Relaxed surfaces of NaLiCa2Lu2Si2O8F4 (Fdd2)

Miller indices refer to the conventional cell with roughly a = 17.9 Å, b = 12.5 Å, c = 17.9 Å. A slab's termination, or an adsorbate's site, needn't be the most stable one. Unless it was free, the lattice is the bulk crystal's, which may come from another functional.

A (101) slab (16 Ca, 32 F, 8 Li, 16 Lu, 8 Na, 64 O and 16 Si atoms), relaxed in r2SCAN with the first 62 atoms held:
160
Lattice="12.4335 0 0 0 12.5912 0 0 0 27.7392" pbc="T T F"
O 7.16 5.317 11.632
O 8.382 11.613 11.632
F 0.411 1.952 11.877
F 2.698 8.248 11.877
O 6.688 1.118 12.038
O 8.853 7.414 12.038
O 10.211 3.649 12.167
O 11.49 5.841 12.152
O 5.331 9.944 12.167
O 4.052 12.136 12.152
Lu 4.627 1.556 12.589
Lu 10.834 1.597 12.626
Lu 4.707 7.892 12.626
Lu 10.915 7.852 12.589
Na 1.508 0.069 12.71
Si 7.752 0.062 12.722
Li 1.506 3.24 12.725
Ca 7.762 3.225 12.679
Na 1.6 6.364 12.71
Si 7.79 6.358 12.722
Li 1.602 9.536 12.725
Ca 7.78 9.521 12.679
F 5.418 3.561 12.937
F 10.124 9.857 12.937
F 3.976 5.926 13.012
F 11.566 12.222 13.012
O 8.864 1.089 13.387
O 6.678 7.385 13.387
F 2.718 2.021 13.503
F 0.39 8.317 13.503
O 8.439 5.315 13.824
O 7.102 11.61 13.824
F 0.798 4.545 13.915
F 2.31 10.841 13.915
Li 4.71 4.759 14.235
Li 10.831 11.054 14.235
Ca 10.888 4.805 14.25
Ca 4.654 11.101 14.25
O 11.446 2.36 14.61
O 4.096 8.656 14.61
O 5.149 1.077 14.667
O 10.392 7.372 14.667
O 7.205 2.879 15.126
O 8.337 9.174 15.126
O 1.008 0.573 15.203
O 2.1 6.869 15.203
F 3.499 3.987 15.459
F 5.806 5.614 15.518
F 12.043 10.283 15.459
F 9.736 11.91 15.518
Si 0.009 1.735 15.777
Si 6.208 1.716 15.757
Ca 9.325 1.67 15.823
Si 3.1 8.031 15.777
Ca 6.217 7.965 15.823
Si 9.334 8.011 15.757
Ca 3.108 1.64 15.853
Lu 1.589 4.904 15.919
Lu 7.816 4.867 15.878
Ca 0 7.935 15.853
Lu 1.519 11.2 15.919
Lu 7.726 11.163 15.878
F 8.583 4.796 7.611
F 6.959 11.091 7.611
Ca 10.65 4.774 8.118
Ca 4.891 11.07 8.118
O 4.187 0.817 8.28
O 11.355 7.113 8.28
O 10.35 2.489 8.44
Li 4.122 3.937 8.376
O 5.192 8.785 8.44
Li 11.419 10.232 8.376
O 2.384 2.946 8.747
O 0.725 9.242 8.747
O 8.309 0.603 8.926
O 7.233 6.898 8.926
F 3.498 5.551 9.005
F 12.044 11.847 9.005
F 5.778 3.827 9.104
F 9.764 10.123 9.104
Si 3.153 1.55 9.294
Si 12.389 7.846 9.294
Ca 12.257 1.687 9.52
Si 9.305 1.774 9.474
Ca 3.284 7.983 9.52
Si 6.237 8.069 9.474
Ca 6.227 1.482 9.641
Lu 7.653 4.882 9.552
Ca 9.315 7.777 9.641
Lu 7.889 11.178 9.552
O 1.909 0.543 9.682
Lu 1.598 4.745 9.71
O 1.199 6.839 9.682
Lu 1.51 11.041 9.71
O 8.21 2.831 10.128
O 12.015 4.149 10.09
O 9.745 5.386 10.1
O 7.332 9.126 10.128
O 3.527 10.445 10.09
O 5.797 11.681 10.1
O 4.074 2.075 10.548
O 11.468 8.371 10.548
O 10.351 1.097 10.575
O 5.191 7.393 10.575
Si 10.842 4.751 11.147
Si 4.7 11.046 11.147
Na 4.819 4.915 11.209
Na 10.723 11.211 11.209
F 2.329 4.467 11.57
F 0.78 10.763 11.57
O 9.778 4.014 16.223
O 5.764 10.31 16.223
O 7.312 0.621 16.254
O 1.031 2.873 16.324
O 11.929 5.404 16.295
O 8.23 6.916 16.254
O 2.077 9.169 16.324
O 3.613 11.7 16.295
O 11.397 1.102 16.854
O 4.145 7.398 16.854
O 5.298 2.208 17.028
O 10.244 8.503 17.028
Si 10.84 4.681 17.334
Si 4.702 10.977 17.334
O 2.511 1.317 17.932
F 7.12 4.399 17.853
Na 4.737 4.517 17.89
O 0.597 7.613 17.932
F 8.422 10.695 17.853
Na 10.805 10.813 17.89
O 2.031 5.301 18.027
O 1.078 11.597 18.027
F 8.886 1.986 18.161
O 10.054 5.755 18.229
F 6.656 8.282 18.161
O 5.488 12.051 18.229
O 11.525 3.569 18.306
O 4.017 9.865 18.306
Li 7.146 2.665 18.404
Li 8.396 8.96 18.404
Lu 10.972 1.57 18.822
Lu 4.57 7.866 18.822
Si 1.696 0.257 18.907
Ca 1.432 3.255 18.852
Si 1.412 6.553 18.907
Ca 1.676 9.551 18.852
Lu 4.448 1.138 19.02
Na 7.849 6.242 18.952
Lu 11.094 7.433 19.02
Na 7.693 12.537 18.952
F 3.687 3.167 19.442
F 5.564 6.099 19.351
F 11.855 9.463 19.442
F 9.978 12.395 19.351
O 0.493 1.19 19.525
O 2.615 7.486 19.525
F 6.406 1.684 19.741
F 9.135 7.98 19.741
O 0.228 6.139 19.911
O 2.881 12.435 19.911

A (010) slab (16 Ca, 32 F, 8 Li, 16 Lu, 8 Na, 64 O and 16 Si atoms), relaxed in r2SCAN with the first 108 atoms held:
160
Lattice="12.5912 0 0 -0.0704 12.591 0 0 0 31.6036" pbc="T T F"
F 8.081 9.11 11.938
O 7.347 2.723 12.025
F 1.874 6.746 12.007
O 1.049 0.531 12.082
O 3.487 4.025 12.127
O 12.053 10.398 12.147
O 5.748 5.237 12.187
O 9.797 11.604 12.207
Lu 7.794 4.778 12.649
Na -0.033 7.904 12.647
Li 9.386 7.92 12.646
Si 0.008 1.622 12.713
Ca 3.141 1.579 12.684
Si 6.304 1.622 12.674
Ca 9.437 1.579 12.702
Lu 1.499 4.778 12.738
Li 3.091 7.92 12.741
Na 6.262 7.904 12.74
Lu 1.426 11.114 12.658
Lu 7.722 11.114 12.729
O 12.044 5.237 13.2
O 5.758 10.398 13.24
O 3.502 11.604 13.18
O 7.344 0.531 13.304
O 9.783 4.025 13.26
O 1.051 2.723 13.362
F 8.169 6.746 13.38
F 1.785 9.11 13.449
O 11.544 0.938 13.776
O 5.277 2.286 13.787
F 4.378 7.072 13.837
F 10.605 8.698 13.857
Ca 4.696 4.722 14.248
Si 4.596 10.972 14.239
Ca 10.986 11.048 14.248
Si 10.946 4.657 14.256
F 8.639 10.654 14.638
F 7.047 4.418 14.658
O 2.257 5.289 14.709
O 0.873 11.549 14.719
F 9.1 1.836 15.046
O 2.717 1.066 15.133
F 6.7 8.207 15.116
O 0.49 7.347 15.191
O 3.971 9.805 15.235
O 11.585 3.566 15.315
O 10.365 5.816 15.255
O 5.169 12.073 15.296
Si 1.622 0.017 15.783
Na 7.905 0.011 15.848
Lu 4.769 1.526 15.757
Lu 11.105 1.488 15.837
Ca 1.561 3.15 15.811
Li 7.903 3.135 15.754
Si 1.586 6.313 15.821
Na 7.869 6.306 15.756
Lu 4.734 7.821 15.847
Lu 11.07 7.784 15.767
Ca 1.526 9.445 15.793
Li 7.867 9.43 15.85
O 5.204 5.778 16.308
O 11.55 9.862 16.289
O 10.33 12.111 16.348
O 0.525 1.052 16.413
O 4.006 3.51 16.368
F 6.735 1.911 16.488
O 2.682 7.362 16.47
F 9.065 8.132 16.557
O 0.909 5.253 16.884
F 7.012 10.713 16.945
O 2.221 11.585 16.895
F 8.674 4.358 16.966
Si 10.911 10.952 17.347
Si 4.631 4.676 17.365
Ca 11.022 4.753 17.356
Ca 4.661 11.018 17.356
F 10.641 2.403 17.746
F 4.413 0.777 17.767
O 11.508 7.233 17.828
O 5.241 8.582 17.817
F 8.205 0.45 18.224
F 1.821 2.815 18.154
O 1.016 9.019 18.242
O 7.309 6.827 18.299
O 9.748 10.321 18.344
O 5.793 4.102 18.364
O 3.537 5.309 18.423
O 12.009 11.532 18.404
Li 3.126 1.625 18.862
Na 6.297 1.609 18.864
Lu 1.462 4.818 18.945
Lu 7.757 4.818 18.875
Si -0.027 7.917 18.891
Ca 3.106 7.874 18.919
Si 6.268 7.917 18.929
Ca 9.401 7.874 18.901
Lu 1.464 11.073 18.865
Na 0.002 1.609 18.956
Li 9.421 1.625 18.958
Lu 7.759 11.073 18.955
O 9.832 5.309 19.397
O 5.713 11.532 19.416
O 12.088 4.102 19.456
O 1.014 6.827 19.521
O 3.452 10.321 19.477
F 1.909 0.45 19.596
O 7.312 9.019 19.579
F 8.116 2.815 19.666
F 3.362 2.45 7.945
F 8.467 11.959 8.514
F 0.498 1.49 8.788
Li 1.902 2.673 9
O 6.874 1.309 9.079
O 10.286 3.276 9.201
Lu 4.711 1.562 9.304
Na 1.791 12.314 9.323
O 3.99 12.263 9.287
Lu 11.099 1.495 9.558
Si 7.851 0.192 9.714
Ca 8.094 3.293 9.653
O 5.253 3.784 9.918
O 11.402 11.818 9.892
O 9.091 1.017 10.405
F 2.818 1.997 10.479
O 7.107 11.705 10.726
F 0.637 4.504 10.783
O 8.73 5.07 10.864
F 2.432 10.422 10.934
Ca 10.894 4.465 10.99
Ca 4.737 11.383 11.015
Si 4.823 4.306 11.301
Si 11.044 11.281 11.287
O 5.211 1.088 11.589
O 11.571 2.163 11.562
O 5.176 7.384 20.015
O 11.536 8.458 20.042
Si 11.079 4.986 20.317
Si 4.788 10.602 20.303
Ca 4.772 5.087 20.588
Ca 10.858 10.761 20.613
F 2.467 4.127 20.67
O 8.695 11.365 20.739
F 0.602 10.8 20.821
O 7.142 5.41 20.877
F 2.782 8.292 21.124
O 9.055 7.312 21.199
O 11.437 5.523 21.712
O 5.217 10.079 21.686
Si 7.816 6.487 21.889
Lu 11.064 7.79 22.046
Ca 8.059 9.589 21.951
Na 1.826 6.018 22.281
O 4.025 5.968 22.316
Lu 4.676 7.858 22.299
O 10.251 9.572 22.403
O 6.839 7.605 22.525
Li 1.867 8.969 22.603
F 0.463 7.786 22.815
F 8.503 5.663 23.089
F 3.327 8.746 23.659

A (101) slab (16 Ca, 32 F, 8 Li, 16 Lu, 8 Na, 64 O and 16 Si atoms), relaxed in r2SCAN with the first 66 atoms held:
160
Lattice="12.4335 0 0 0 12.5912 0 0 0 27.846" pbc="T T F"
O 2.637 1.153 11.719
O 0.472 7.449 11.719
O 11.548 3.684 11.847
O 10.268 5.876 11.833
O 3.994 9.979 11.847
O 5.273 12.172 11.833
Lu 4.698 1.591 12.269
Lu 10.924 1.632 12.306
Lu 4.618 7.927 12.306
Lu 10.844 7.887 12.269
Si 1.573 0.098 12.403
Na 7.817 0.104 12.39
Ca 1.563 3.26 12.359
Li 7.819 3.275 12.405
Si 1.535 6.393 12.403
Na 7.725 6.399 12.39
Ca 1.545 9.556 12.359
Li 7.723 9.571 12.405
F 3.907 3.596 12.617
F 11.635 9.892 12.617
F 5.349 5.962 12.692
F 10.193 12.257 12.692
O 0.461 1.125 13.067
O 2.647 7.42 13.067
F 6.607 2.056 13.184
F 8.935 8.352 13.184
O 0.886 5.35 13.504
O 2.223 11.645 13.504
F 8.527 4.581 13.596
F 7.015 10.876 13.596
Li 4.615 4.794 13.915
Ca 10.87 4.84 13.93
Ca 4.672 11.136 13.93
Li 10.927 11.09 13.915
O 4.176 1.112 14.347
O 10.313 2.395 14.29
O 11.366 7.408 14.347
O 5.229 8.691 14.29
O 2.121 2.914 14.806
O 0.988 9.21 14.806
O 8.317 0.608 14.883
O 7.225 6.904 14.883
F 5.827 4.023 15.139
F 9.715 10.318 15.139
F 3.519 5.649 15.198
F 12.023 11.945 15.198
Si 3.117 1.751 15.438
Si 12.425 8.046 15.438
Ca 0 1.705 15.503
Ca 6.217 1.675 15.533
Si 9.316 1.77 15.457
Ca 3.108 8.001 15.503
Ca 9.325 7.971 15.533
Si 6.225 8.066 15.457
Lu 1.509 4.902 15.559
Lu 7.736 4.94 15.599
Lu 1.599 11.198 15.559
Lu 7.806 11.235 15.599
O 2.06 0.653 16.017
O 9.797 5.493 16.034
O 1.048 6.948 16.017
O 5.745 11.788 16.034
O 8.258 2.864 16.09
O 11.973 4.145 16.07
O 7.284 9.16 16.09
O 3.569 10.44 16.07
Ca 4.629 11.188 7.907
O 5.017 0.919 7.953
O 11.553 2.286 8.037
Li 5.171 4.162 7.999
O 10.323 7.642 7.965
O 3.958 8.997 8.11
O 6.76 3.097 8.36
O 1.207 0.582 8.622
O 2.036 6.96 8.588
O 8.123 9.237 8.594
F 5.844 5.7 8.713
F 3.504 4 8.756
Si 6.125 1.665 8.906
F 12.045 10.2 8.943
Si 9.24 8.066 9.037
F 9.778 12.022 9.042
Ca 9.681 1.741 9.092
Si 0.133 1.751 9.132
Ca 12.188 7.874 9.116
O 7.371 0.647 9.17
Ca 6.124 8.061 9.175
Si 3.02 8.152 9.165
Ca 3.148 1.601 9.289
Lu 7.829 4.801 9.298
Lu 1.538 4.99 9.331
Lu 1.368 11.213 9.408
Lu 7.91 11.161 9.387
O 8.171 6.859 9.452
O 1.202 2.876 9.762
O 11.981 5.468 9.797
O 5.801 10.55 9.772
O 3.512 11.702 9.769
O 9.694 4.053 9.905
O 1.959 9.179 9.894
O 4.111 7.5 10.24
O 11.599 1.15 10.337
O 5.249 2.092 10.254
O 10.103 8.569 10.371
Si 10.886 4.771 10.78
Na 4.603 4.948 10.761
Si 4.63 11.084 10.817
Na 10.871 11.068 10.781
F 7.026 4.51 11.188
O 2.184 5.356 11.302
F 8.442 10.857 11.328
O 0.908 11.633 11.355
F 8.896 1.898 11.519
F 6.618 8.291 11.516
O 5.181 7.414 16.542
O 10.377 1.242 16.58
O 11.447 8.576 16.646
O 4.079 2.308 16.661
Si 10.861 4.798 17.071
Si 4.677 11.083 17.103
Na 10.887 11.15 17.123
Na 4.526 4.735 17.352
F 0.82 10.743 17.5
F 2.152 4.49 17.584
O 8.484 11.697 17.588
O 7.488 5.438 17.767
O 8.874 7.816 17.777
O 6.692 1.167 17.867
F 0.389 1.983 17.851
F 2.766 8.429 17.973
O 5.355 9.939 18.042
O 10.156 3.738 18.118
O 11.594 5.816 18.141
O 3.948 12.153 18.066
Li 1.809 2.912 18.395
Ca 7.781 3.187 18.406
Na 1.601 6.529 18.426
Lu 4.648 1.451 18.523
Lu 4.857 7.932 18.516
Lu 10.874 7.853 18.534
Lu 10.804 1.645 18.648
Si 7.766 0.156 18.664
Si 8.035 6.708 18.667
Ca 7.581 9.846 18.745
F 5.576 3.397 18.936
Li 1.438 9.502 18.851
Na 1.686 12.414 18.855
F 3.809 6.167 18.979
F 11.594 12.335 19.077
O 8.817 1.295 19.228
O 6.807 7.59 19.289
F 10.42 9.765 19.382
F 2.791 1.878 19.471
F 0.337 8.012 19.507
O 7.075 11.813 19.738
O 9.189 6.276 19.751
Ca 10.761 4.823 20.025
Li 11.826 10.826 20.051
F 1.146 10.686 20.168
F 11.408 2.795 20.405

A (111) slab (16 Ca, 32 F, 8 Li, 16 Lu, 8 Na, 64 O and 16 Si atoms), relaxed in r2SCAN with the first 84 atoms held:
160
Lattice="10.8385 0 0 -3.5658 10.2784 0 0 0 33.0813" pbc="T T F"
O 5.809 10.081 12.027
O 1.523 0.036 12.095
O 6.945 4.04 12.194
O 0.546 6.078 12.215
Si 7.339 2.486 12.512
Ca -1.731 5.073 12.502
Si 0.115 7.641 12.539
Ca 1.915 10.205 12.489
O 8.954 2.621 12.824
O -1.502 7.492 12.815
O 3.978 3.561 12.874
F 3.306 6.294 13.092
Si 5.466 9.541 13.546
Si 1.92 0.585 13.596
Ca 1.89 4.416 13.598
Na 5.507 5.743 13.638
O 6.377 8.185 13.649
O 1.074 2.004 13.669
O 6.494 1.826 13.77
O 0.985 8.303 13.775
O 3.856 9.255 13.812
O 3.534 0.785 13.872
F 7.718 5.644 14.35
Lu 4.629 2.524 14.638
O -0.43 4.576 14.618
O 9.397 0.35 14.705
Lu -0.791 2.395 14.711
Lu -2.618 7.744 14.669
Lu 2.794 7.571 14.775
O -2.04 9.799 14.772
F 5.569 4.267 15.429
O 1.614 5.9 15.426
F 2.835 3.357 15.542
F 4.573 6.772 15.638
Ca 7.309 0.538 15.81
Li 7.375 4.42 15.766
Si 0.037 5.67 15.77
O -0.834 7.07 15.757
Ca 0.122 9.538 15.817
F 8.254 2.749 15.888
O 4.989 1.334 16.467
O 2.399 8.779 16.537
F 0.15 2.189 16.614
F 7.388 7.764 16.67
Li 1.956 2.402 16.917
Na 3.778 4.998 16.907
Li 5.537 7.58 16.985
Na -3.478 10.175 16.973
F 2.299 0.56 17.25
F 5.16 9.425 17.169
O -0.198 5.126 17.295
F 7.836 5.038 17.488
O 7.034 1.356 18.018
Si 5.457 1.769 17.996
Na 9.197 3.09 17.996
Ca -1.641 6.951 18.043
Si 1.968 8.263 18.047
O 0.351 8.577 18.059
O 5.221 3.359 18.303
F 2.417 3.569 18.326
F 5.069 6.313 18.325
O 2.297 6.687 18.326
F 9.992 1.094 18.876
Lu 1.059 5.1 19.042
O -2.608 8.941 19.081
Lu 4.648 10.223 19.125
O 4.585 1.045 19.194
Lu 6.478 4.876 19.17
O 2.838 8.99 19.246
Lu -0.764 10.043 19.22
F -0.351 3.641 19.849
O 7.663 6.58 19.886
O -0.19 6.52 20.122
O 5.71 8.536 20.084
O 7.717 3.451 20.172
Ca 3.769 6.915 20.228
Si 7.32 8.163 20.195
F 1.969 1.477 20.255
Li 0.118 1.842 20.258
Ca 3.778 3.073 20.255
O 2.244 4.849 20.874
O 5.229 5.082 20.942
O -0.186 9.086 21.041
O 7.818 0.846 21.062
F 3.785 2.678 7.709
O 8.081 7.154 7.817
Li 6.316 7.26 8.046
Na -3.037 9.551 8.055
Li 2.125 2.438 8.291
Na 3.567 4.802 8.271
F 1.427 4.097 8.406
F 5.432 5.838 8.506
F 0.255 10.233 8.54
O 3.023 10.25 8.749
Ca 5.372 1.732 8.967
Na 1.667 8.429 9.01
O 7.431 3.453 9.107
O -0.391 6.589 9.158
Si -1.945 7.057 9.184
F 5.975 8.741 9.268
F 1.315 1.151 9.358
O 9.387 1.518 9.456
Si 8.82 2.97 9.633
F 2.588 6.372 9.792
O -2.055 8.591 9.801
Lu 0.826 5.201 10.125
Lu 4.48 10.131 10.085
O 4.446 3.91 10.242
Lu 6.309 4.97 10.274
O 8.082 6.217 10.397
Lu -0.755 10.105 10.365
O -0.982 3.862 10.452
O 3.956 1.54 11.068
F 3.268 8.727 11.207
O 7.04 1.488 11.267
Si 3.574 3.115 11.348
O 1.956 3.486 11.257
Li 3.616 6.933 11.301
Ca 0.079 1.73 11.364
F 5.486 6.638 11.413
Ca 7.269 8.258 11.418
O 0.487 8.691 11.352
Ca 1.941 10.067 21.223
Ca -1.611 4.951 21.324
Si 7.381 2.397 21.362
Si 0.215 7.531 21.362
O 5.761 2.233 21.733
O 7.702 8.692 21.694
O 1.801 7.674 21.78
F -0.306 1.162 22.06
Si 1.926 4.31 22.369
Si 5.615 5.643 22.442
Ca 5.645 9.546 22.428
O 2.837 2.949 22.472
O 4.785 7.055 22.52
Na 1.878 0.649 22.621
O 0.324 4.047 22.589
O -0.701 6.891 22.609
O 8.198 2.973 22.655
O 7.237 5.84 22.775
F 4.138 0.443 23.273
Lu -2.61 7.686 23.365
Lu 4.608 2.548 23.482
O 3.241 9.69 23.506
O 5.247 4.548 23.607
O 2.298 5.354 23.564
Lu -0.678 2.518 23.814
Lu 3.037 7.367 23.769
F 6.552 8.546 24.219
Si 7.29 0.706 24.284
Li 0.286 9.272 24.348
O 8.835 0.843 24.426
Ca 0.217 5.666 24.39
F -1.46 9.133 24.355
F 1.139 1.831 24.501
Ca 7.383 4.12 24.461
O 6.313 1.848 24.776
F 1.093 7.73 24.784
O -1.353 4.232 24.887
F 3.844 7.304 25.597

A (001) slab (16 Ca, 32 F, 8 Li, 16 Lu, 8 Na, 64 O and 16 Si atoms), relaxed in r2SCAN with the first 102 atoms held:
160
Lattice="10.8793 0 0 3.7745 10.2036 0 0 0 34.7949" pbc="T T F"
O 2.799 3.153 12.059
O 10.756 4.263 12.088
O 3.898 5.94 12.088
O 11.855 7.051 12.059
Na 9.088 0.59 12.327
O 8.261 3.114 12.301
Si 9.138 4.492 12.341
Si 5.516 5.711 12.341
O 6.393 7.09 12.301
Na 5.566 9.614 12.327
F 11.234 1.304 12.85
F 3.42 8.899 12.85
O 5.287 2.381 13.004
O 9.366 7.823 13.004
Si 3.68 2.552 13.327
Si 10.974 7.652 13.327
Ca 5.44 0 13.448
Ca 1.887 5.102 13.406
O 3.242 1.029 13.739
O 11.411 9.174 13.739
O 8.797 5.046 13.857
O 5.857 5.157 13.857
F 8.99 1.499 14.465
Li 10.843 1.927 14.541
Ca 7.306 3.182 14.519
O 3.379 3.63 14.512
O 11.274 6.573 14.512
Ca 7.348 7.021 14.519
Li 3.811 8.277 14.541
F 5.664 8.705 14.465
F 11.457 3.689 14.848
F 3.197 6.514 14.848
Lu 2.806 0.103 15.632
O 6.322 1.19 15.551
Lu 4.572 5.023 15.63
Lu 10.082 5.181 15.63
O 8.331 9.014 15.551
Lu 11.848 10.101 15.632
F 0.915 1.113 15.953
F 13.739 9.091 15.953
O 5.843 3.507 16.527
O 8.839 3.57 16.498
O 5.815 6.633 16.498
O 8.811 6.697 16.527
O 3.899 1.566 16.74
O 10.754 8.638 16.74
Si 5.496 1.91 16.78
Na 1.819 3.217 16.766
Na 12.835 6.987 16.766
Si 9.157 8.294 16.78
F 3.233 4.982 17.29
F 11.42 5.222 17.29
O 8.699 0.969 17.443
O 5.955 9.235 17.443
Si 9.097 2.536 17.766
Ca 7.327 5.102 17.845
Si 5.557 7.668 17.766
Ca 0 0 17.888
O 10.676 2.418 18.178
O 3.978 7.786 18.178
O 5.898 1.398 18.296
O 8.756 8.805 18.296
F 2.638 2.81 18.904
F 12.016 7.394 18.904
Ca 3.632 0.646 18.958
O 8.189 3.192 18.952
Li 3.681 4.399 18.98
Li 10.972 5.805 18.98
O 6.464 7.012 18.952
Ca 11.022 9.557 18.958
F 5.548 4.363 19.287
F 9.106 5.84 19.287
O 1.422 0.415 19.99
O 13.232 9.788 19.99
Lu 11.697 2.506 20.071
Lu 6.47 2.556 20.069
Lu 8.184 7.647 20.069
Lu 2.957 7.697 20.071
F 11.406 4.63 20.392
F 3.248 5.574 20.392
O 4.528 1.949 20.938
O 10.126 8.254 20.938
O 7.451 0.839 20.966
O 7.203 9.365 20.966
Si 9.068 0.609 21.219
O 9.945 1.988 21.18
Na 9.119 4.512 21.206
Na 5.535 5.692 21.206
O 4.709 8.216 21.18
Si 5.585 9.594 21.219
F 6.973 3.797 21.729
F 7.681 6.406 21.729
O 2.04 2.721 21.883
O 12.614 7.483 21.883
Si 3.647 2.55 22.205
Si 11.007 7.653 22.205
Ca 5.44 0 22.284
Ca 1.887 5.102 22.327
O 4.085 4.072 22.618
O 10.569 6.131 22.618
O 9.409 0.056 22.736
O 5.245 10.148 22.736
O 9.654 1.68 7.783
O 5 8.523 7.783
Ca 0 0 8.567
Si 9.412 2.453 9.138
Si 5.241 7.75 9.138
Ca 7.327 5.102 9.303
O 7.845 2.95 9.421
O 10.446 3.728 9.447
O 4.208 6.476 9.447
O 6.808 7.253 9.421
F 1.909 1.456 9.719
F 12.745 8.747 9.719
F 4.778 2.379 9.869
F 9.876 7.824 9.869
Li 3.592 0.98 10.113
Li 11.062 9.224 10.113
Ca 3.803 4.416 10.284
Ca 10.851 5.787 10.284
O 9.897 1.398 10.353
O 4.757 8.806 10.353
Lu 11.549 2.511 11.133
O 5.931 4.651 11.126
O 8.723 5.553 11.126
Lu 3.105 7.693 11.133
Lu 6.579 2.527 11.159
Lu 8.075 7.677 11.159
F 6.839 0.385 11.323
F 7.815 9.818 11.323
Ca 10.921 1.975 23.262
Ca 3.733 8.229 23.262
O 3.984 1.466 23.382
O 10.67 8.738 23.382
Li 7.266 3.259 23.617
Li 7.387 6.945 23.617
F 6.936 1.371 23.772
F 9.16 3.546 23.773
F 5.493 6.658 23.773
F 7.718 8.833 23.772
O 11.9 3.903 24.004
O 2.754 6.301 24.004
Lu 2.732 0.312 24.538
Lu 11.922 9.892 24.538
Lu 4.269 4.936 24.812
Lu 10.384 5.268 24.812
F 6.099 3.815 24.99
F 8.555 6.389 24.99
O 1.179 1.597 25.19
O 13.475 8.607 25.19
Si 1.467 3.211 25.465
Si 13.187 6.993 25.465
O 3.068 3.37 25.652
O 11.586 6.833 25.652
Na 5.444 1.791 25.792
Na 9.209 8.412 25.792
F 4.041 0.025 26.117
F 10.613 10.179 26.117
O 11.218 3.931 26.36
O 3.436 6.273 26.36
